Relaxed surfaces of Y3Ni4As4 (Immm)

Miller indices refer to the conventional cell with roughly a = 13.5 Å, b = 6.6 Å, c = 4.0 Å. A slab's termination, or an adsorbate's site, needn't be the most stable one. Unless it was free, the lattice is the bulk crystal's, which may come from another functional.

A (121) slab (20 As, 20 Ni and 15 Y atoms), relaxed in r2SCAN:
55
Lattice="7.739 0 0 -2.7299 9.2514 0 0 0 26.8816" pbc="T T F"
As 4.104 7.349 7.922
As 1.275 2.256 7.95
Ni -0.424 3.868 8.004
As 0.098 6.124 7.974
Y 6.231 0.903 8.144
Y 2.658 4.809 8.279
Ni 1.84 7.655 8.546
Y -1.145 8.632 8.586
Ni 3.46 1.763 8.731
As 5.118 3.415 8.924
Ni 5.701 5.783 9.042
As 1.16 9.125 10.236
Ni 0.334 6.717 10.313
As 0.012 0.92 10.648
Y -0.334 3.872 10.601
Ni 5.41 1.712 10.771
Y 3.67 7.681 10.82
As 2.236 5.254 11.034
Ni 4.553 4.43 11.056
Y 2.554 2.253 11.248
As -1.669 6.275 11.51
Ni -0.985 8.679 11.597
Ni 4.262 0.327 12.63
As 4.855 2.728 12.93
Y 0.666 6.795 13.159
As 1.023 3.828 13.291
Ni -1.292 4.564 13.308
Y -0.363 1.381 13.441
Ni -2.163 7.449 13.574
As 3.26 8.186 13.591
Y 3.618 5.218 13.723
As 2.159 0.034 13.952
Ni 2.751 2.435 14.252
Ni 5.268 3.334 15.284
As 5.952 5.738 15.371
Y 4.459 0.509 15.634
As 2.048 6.759 15.847
Ni -0.269 7.583 15.826
Ni 1.603 1.05 16.11
Y 0.613 4.332 16.062
As 7.001 1.842 16.233
Y 4.618 8.142 16.28
As 3.124 2.888 16.645
Ni 3.949 5.296 16.569
Ni -1.418 6.23 17.839
As -0.835 8.598 17.958
Ni 3.553 0.999 18.15
Y 5.428 3.381 18.296
Ni 2.443 4.358 18.336
Y 1.625 7.204 18.602
Y 0.782 1.859 18.737
As 5.738 0.506 18.931
As 4.186 5.889 18.908
Ni 4.708 8.146 18.877
As 0.179 4.664 18.96

A (100) slab (16 As, 16 Ni and 12 Y atoms), relaxed in r2SCAN:
44
Lattice="4.0712 0 0 0 13.3239 0 0 0 28.6646" pbc="T T F"
As 2.036 1.265 7.746
As 2.036 5.397 7.746
Y 0 3.331 7.76
Y 0 6.752 9.198
Y 0 13.233 9.198
Ni 2.036 2.024 10.068
Ni 2.036 4.638 10.068
Ni 2.036 8.727 10.363
As 0 9.993 10.377
Ni 2.036 11.258 10.363
As 0 3.331 10.608
As 2.036 0.025 11.396
As 2.036 6.637 11.396
Ni 0 1.288 11.932
Ni 0 5.374 11.932
Ni 0 7.957 12.001
Ni 0 12.029 12.001
Y 2.036 3.331 12.646
Y 2.036 9.993 12.677
Y 2.036 0 14.332
As 0 1.923 14.332
As 0 4.739 14.332
Y 2.036 6.662 14.332
As 0 8.595 14.332
As 0 11.391 14.332
Y 2.036 3.331 16.018
Y 2.036 9.993 15.988
Ni 0 1.288 16.732
Ni 0 5.374 16.732
Ni 0 7.957 16.663
Ni 0 12.029 16.663
As 2.036 0.025 17.269
As 2.036 6.637 17.269
As 0 3.331 18.057
Ni 2.036 8.727 18.301
As 0 9.993 18.287
Ni 2.036 11.258 18.301
Ni 2.036 2.024 18.596
Ni 2.036 4.638 18.596
Y 0 6.752 19.467
Y 0 13.233 19.467
As 2.036 1.265 20.919
Y 0 3.331 20.905
As 2.036 5.397 20.919

A (110) slab (8 As, 8 Ni and 6 Y atoms), relaxed in r2SCAN:
22
Lattice="4.0712 0 0 2.0356 7.4665 0 0 0 25.6728" pbc="T T F"
Y 2.036 2.953 7.663
As 4.071 4.954 7.825
Ni 4.071 7.276 8.272
As 4.071 1.103 8.521
Ni 4.071 3.266 9.728
Y 2.036 5.874 9.696
Ni 2.036 1.444 10.039
As 2.036 3.458 11.299
As 4.071 6.971 11.54
Ni 4.071 4.618 11.866
Y 4.071 1.591 12.128
Y 2.036 5.876 13.545
Ni 2.036 2.848 13.807
As 2.036 0.495 14.133
As 4.071 4.009 14.373
Ni 4.071 6.023 15.634
Ni 2.036 4.201 15.944
Y 4.071 1.592 15.977
As 2.036 6.364 17.152
Ni 2.036 0.191 17.401
As 2.036 2.512 17.848
Y 4.071 4.513 18.01

A (411) slab (20 As, 20 Ni and 15 Y atoms), relaxed in r2SCAN:
55
Lattice="7.8074 0 0 0.3421 9.6397 0 0 0 26.7842" pbc="T T F"
As 2.003 4.195 7.914
As 1.455 8.072 8.274
Y 2.257 1.069 8.522
Y 7.017 4.064 8.525
Y 3.878 6.344 8.5
Ni 5.386 1.512 8.579
As 5.238 8.851 8.697
Ni 7.541 9.595 8.66
Ni 6.848 7.174 8.877
As 4.245 3.417 9.037
Ni 1.222 5.977 9.374
As 7.488 1.773 10.052
Ni 3.208 8.556 10.13
As 7.059 5.73 10.772
Y 1.962 3.694 10.938
Ni 4.793 4.698 11.037
Ni 5.294 7.472 10.988
Y 0.418 8.389 10.97
Y 4.869 1.246 11.093
As 3.103 6.374 11.296
As 2.172 0.795 11.512
Ni 6.952 3.529 11.693
Ni 1.052 6.087 12.535
As 5.93 8.822 12.846
As 5.049 3.236 13.15
Y 7.739 1.266 13.326
Ni 3.22 4.938 13.333
Y 3.184 8.388 13.392
Ni 2.806 2.198 13.452
Y 6.095 5.87 13.458
As 0.978 3.9 13.634
As 0.439 7.954 13.938
Ni 4.975 1.049 14.249
Ni 6.882 3.607 15.091
As 3.855 6.341 15.272
As 2.924 0.762 15.488
Ni 1.234 2.438 15.747
Y 1.158 5.89 15.691
Y 4.065 3.442 15.846
Y 5.95 8.386 15.814
Ni 1.075 9.304 15.796
As 6.775 1.406 16.013
As 6.346 5.363 16.732
Ni 3.16 8.22 16.654
Ni 4.804 1.159 17.41
As 1.782 3.719 17.747
Ni 7.328 9.602 17.907
Ni 6.635 7.181 18.124
As 1.131 7.925 18.087
Ni 0.641 5.624 18.205
Y 2.148 0.792 18.285
Y 6.817 3.072 18.26
Y 3.769 6.067 18.263
As 4.913 8.703 18.511
As 4.024 2.941 18.87

A (011) slab (24 As, 24 Ni and 18 Y atoms), relaxed in r2SCAN:
66
Lattice="7.8074 0 0 0 13.3646 0 0 0 25.7216" pbc="T T F"
Y 1.349 6.682 7.712
As 0.81 3.919 7.911
As 0.81 9.445 7.911
As 4.103 6.682 8.207
As 0.248 0 8.351
Ni 2.972 4.692 8.921
Ni 2.972 8.673 8.921
Ni 7.395 2.2 9.035
Ni 7.395 11.165 9.035
Y 2.274 1.775 9.246
Y 2.274 11.59 9.246
Y 6.035 4.828 9.273
Y 6.035 8.536 9.273
As 4.512 0 9.949
Ni 5.027 2.296 10.229
Ni 5.027 11.068 10.229
Ni 0.934 4.307 10.295
Ni 0.934 9.058 10.295
As 0.364 6.682 10.394
Y 7.187 0 11.055
As 3.242 3.772 11.071
Y 3.168 6.682 11.092
As 3.242 9.592 11.071
As 7.058 2.932 11.236
As 7.058 10.433 11.236
As 2.111 0 11.818
As 5.902 6.682 11.839
Ni 1.482 2.389 12.183
Ni 5.292 4.406 12.181
Ni 5.292 8.959 12.181
Ni 1.482 10.976 12.183
Y 4.286 1.687 12.771
Y 4.286 11.678 12.771
Y 0.302 4.995 12.95
Y 0.302 8.369 12.95
Ni 7.103 2.277 13.54
Ni 3.106 4.294 13.539
Ni 3.106 9.071 13.539
Ni 7.103 11.088 13.54
As 6.493 0 13.883
As 2.477 6.682 13.904
As 5.338 3.75 14.486
As 5.338 9.614 14.486
Y 1.42 0 14.63
As 1.345 2.91 14.651
Y 5.208 6.682 14.667
As 1.345 10.455 14.651
As 4.224 0 15.328
Ni 3.654 2.376 15.427
Ni 3.654 10.989 15.427
Ni 7.368 4.386 15.493
Ni 7.368 8.979 15.493
As 0.076 6.682 15.773
Y 6.361 1.854 16.449
Y 6.361 11.511 16.449
Y 2.314 4.907 16.476
Y 2.314 8.457 16.476
Ni 5 4.482 16.687
Ni 5 8.882 16.687
Ni 1.616 1.991 16.801
Ni 1.616 11.374 16.801
As 4.34 6.682 17.371
As 0.485 0 17.515
As 3.778 2.763 17.811
As 3.778 10.601 17.811
Y 3.239 0 18.01

A (611) slab (24 As, 24 Ni and 18 Y atoms), relaxed in r2SCAN with the first 24 atoms held:
66
Lattice="7.8074 0 0 2.465 12.3799 0 0 0 26.1657" pbc="T T F"
As 7.702 2.062 11.015
Y 4.965 1.462 11.4
As 2.228 0.862 11.785
Y 2.123 3.863 11.927
Ni 3.151 8.771 11.906
Ni 4.931 4.735 12.047
As 7.088 5.946 11.957
Ni 5.341 7.644 12.628
As 3.184 6.434 12.718
Y 8.149 8.517 12.749
Ni 7.122 3.609 12.77
As 8.045 11.518 12.89
Y 5.307 10.918 13.275
As 2.57 10.318 13.66
Y 7.807 0.939 13.802
As 4.965 3.022 13.833
Ni 8.835 5.847 13.781
Ni 2.809 1.811 13.922
Ni 3.218 4.72 14.503
Ni 4.999 0.684 14.645
As 1.061 3.509 14.593
Y 6.027 5.593 14.624
As 5.922 8.593 14.766
Y 3.184 7.993 15.15
Y 9.056 7.464 7.889
As 6.374 6.888 7.951
Y 5.997 9.723 8.125
As 3.523 11.632 8.202
Ni 9.141 10.621 8.612
As 7.397 12.151 8.726
Ni 5.086 2.045 8.843
Y 2.195 1.769 8.943
As 1.978 4.992 9.01
Ni 7.157 0.819 9.07
Ni 3.52 9.527 9.281
Y 7.037 4.495 9.514
As 4.277 3.856 9.859
Y 4.225 6.774 9.953
Ni 5.285 11.678 10.086
Ni 7.037 7.721 10.209
As 9.215 8.848 10.202
Ni 7.445 10.566 10.726
Ni 1.408 6.47 10.863
As 5.327 9.316 10.872
Y 2.49 11.447 10.975
As 2.754 0.159 15.632
Y 8.131 10.347 15.553
Ni 6.718 2.965 15.654
As 8.279 7.305 15.71
Ni 3.113 11.324 15.853
Ni 1.067 1.714 16.341
As 6.717 0.685 16.506
Ni 5.298 10.176 16.464
Y 4.024 2.609 16.717
As 3.896 5.57 16.653
Y 1.094 4.812 17.134
Ni 7.017 12.188 17.088
As 6.074 4.505 17.466
Ni 2.951 7.345 17.641
Y 5.896 7.665 17.608
Ni 8.732 8.651 17.563
As 3.214 9.632 17.805
Ni 9.22 11.116 17.818
As 7.023 10.215 18.34
Y 4.434 12.158 18.385
As 1.845 2.534 18.526

A (521) slab (24 As, 24 Ni and 18 Y atoms), relaxed in r2SCAN:
66
Lattice="9.6458 0 0 -2.8543 10.1258 0 0 0 25.8745" pbc="T T F"
Y -1.248 8.166 7.637
As 5.647 7.938 7.98
As 1.273 7.036 8.132
As 6.616 2.332 8.332
Ni 1.615 0.752 8.369
Y 6.251 5.217 8.388
As 0.866 2.983 8.476
Ni -0.2 5.3 8.528
Ni 2.298 4.953 8.6
Y 3.657 2.213 8.9
Ni 0.997 9.33 9.142
Y 8.643 0.418 9.234
Ni 8.4 3.298 9.547
As 5.736 0.335 9.875
Y 3.503 7.648 9.898
As 4.076 4.881 10.104
Ni -0.061 7.34 10.225
Ni 6.838 7.775 10.187
As -1.168 9.496 10.172
As 7.996 5.514 10.5
Ni 1.27 1.771 10.708
Y 1.044 4.622 10.907
Y 6.095 2.921 11.299
Ni 5.829 5.808 11.5
As 8.76 1.974 11.804
Ni 7.108 0.17 11.886
As 3.139 2.721 11.886
Y 3.795 0.013 12.025
Ni -2.62 9.923 12.031
As 1.455 7.314 12.054
As 5.42 8.08 12.168
Ni 8.41 4.251 12.711
Y -1.505 7.212 12.783
Y 3.529 5.398 13.092
Ni 3.26 8.359 13.163
As 6.249 4.531 13.707
Y 1.083 2.471 13.85
Ni 4.643 2.687 13.844
As 0.568 5.296 13.82
Ni 7.415 2.315 13.989
As -1.116 9.889 13.988
As 5.764 0.511 14.07
Ni 5.841 6.803 14.374
Y 5.574 9.689 14.575
Y 0.98 7.988 14.967
Ni 3.608 0.714 15.166
As 3.673 7.096 15.375
Ni 2.085 5.27 15.649
As 3.192 3.114 15.703
Ni 4.832 4.835 15.687
As -2.052 7.729 15.77
As 8.788 2.15 15.999
Y 8.167 4.962 15.976
Ni 3.27 9.312 16.328
Y 5.881 2.066 16.641
Ni 1.027 3.281 16.733
Y 1.221 0.271 16.974
Ni 2.223 7.311 17.347
Ni -0.274 7.657 17.275
As 1.157 9.627 17.399
As 7.907 0.153 17.542
Ni 3.263 1.732 17.506
Y 5.418 7.393 17.486
As 0.75 5.574 17.743
As 6.023 4.672 17.895
Y 3.271 4.444 18.238

A (101) slab (24 As, 24 Ni and 18 Y atoms), relaxed in r2SCAN:
66
Lattice="7.739 0 0 -2.0042 12.0266 0 0 0 26.9834" pbc="T T F"
Y 1.214 3.125 8.035
Y 4.51 5.271 8.278
As 3.96 2.077 8.384
Y -0.709 10.733 8.433
As -0.79 7.801 8.507
Ni 6.146 3.08 9.043
Ni 2.027 11.667 9.02
Ni -0.53 5.429 9.126
Ni 1.423 9.113 9.23
As 4.227 10.971 9.237
As -0.085 1.248 9.524
As 3.269 7.671 9.452
As 1.838 5.237 9.592
Ni 2.244 1.166 10.024
Ni 5.432 9.172 10.004
Ni 3.403 3.475 10.337
Ni 5.395 6.877 10.399
As 5.604 4.577 10.772
As 0.752 10.785 10.803
Y 5.09 1.201 10.979
Y 0.361 7.395 11.071
Y 0.413 3.458 11.46
Y 3.17 9.58 11.643
Y 3.318 5.891 12.035
Y -1.642 11.676 11.959
As 2.847 2.255 12.362
As 5.73 8.395 12.377
Ni 4.957 3.535 12.813
Ni 6.087 5.855 12.83
Ni 1.248 11.915 12.916
Ni 0.139 9.601 12.959
As 6.711 1.945 13.427
As 0.657 5.521 13.397
As 1.865 8.037 13.586
As 3.55 11.614 13.557
Ni 2.384 3.958 14.024
Ni 1.274 1.643 14.068
Ni 4.174 7.703 14.153
Ni 5.304 10.023 14.171
As 4.532 5.164 14.606
As -0.325 11.303 14.621
Y -0.795 7.667 14.949
Y 4.165 1.883 15.024
Y -0.647 3.979 15.34
Y 2.109 10.101 15.524
Y 2.161 6.163 15.913
Y 7.176 0.331 16.004
As 1.77 2.773 16.18
As 4.657 8.982 16.212
Ni 4.866 6.681 16.584
Ni -0.88 10.083 16.647
Ni 2.283 0.366 16.959
Ni 4.83 4.386 16.979
As 0.684 8.322 17.391
As 4.611 0.284 17.46
As -0.747 5.888 17.532
As 6.034 2.588 17.747
Ni 1.099 4.445 17.753
Ni 3.053 8.129 17.857
Ni 4.116 10.478 17.94
Ni 0.495 1.891 17.964
As 3.312 5.757 18.476
Y 3.231 2.826 18.55
As -1.438 11.482 18.6
Y 5.751 8.288 18.706
Y 1.309 10.433 18.948

A (011) slab (12 As, 12 Ni and 9 Y atoms), relaxed in r2SCAN with the first 11 atoms held:
33
Lattice="7.739 0 0 -3.8008 6.7414 0 0 0 25.0087" pbc="T T F"
As 1.018 1.742 11.124
Ni 2.721 0.075 11.479
Ni -1.271 2.407 11.479
Y 3.643 2.789 12.148
Y 0.64 4.543 12.148
Ni 5.363 0.516 12.817
Ni -2.185 4.925 12.817
As 3.265 5.59 13.172
Y 0.708 1.212 13.885
As 5.952 2.669 13.885
As -0.598 6.496 13.885
As 0.214 0.366 7.316
Ni 4.64 5.159 8.426
Ni 2.216 6.576 8.426
Y 2.592 0.961 8.691
Y -0.436 2.73 8.691
As 2.356 4.033 8.908
Ni 4.482 3.111 9.613
Ni 0.509 5.432 9.613
As 4.926 0.906 10.331
As -1.63 4.736 10.331
Y 3.609 6.178 10.546
As 2.112 3.615 14.625
Ni 3.803 1.894 14.827
Ni -0.218 4.242 14.827
Y 4.737 4.543 15.775
Y 1.631 6.357 15.775
Ni 2.662 0.071 16.234
Ni -1.246 2.353 16.234
As 0.255 0.437 16.72
As 4.295 1.856 17.171
As -0.492 4.653 17.171
Y 1.599 2.736 17.263
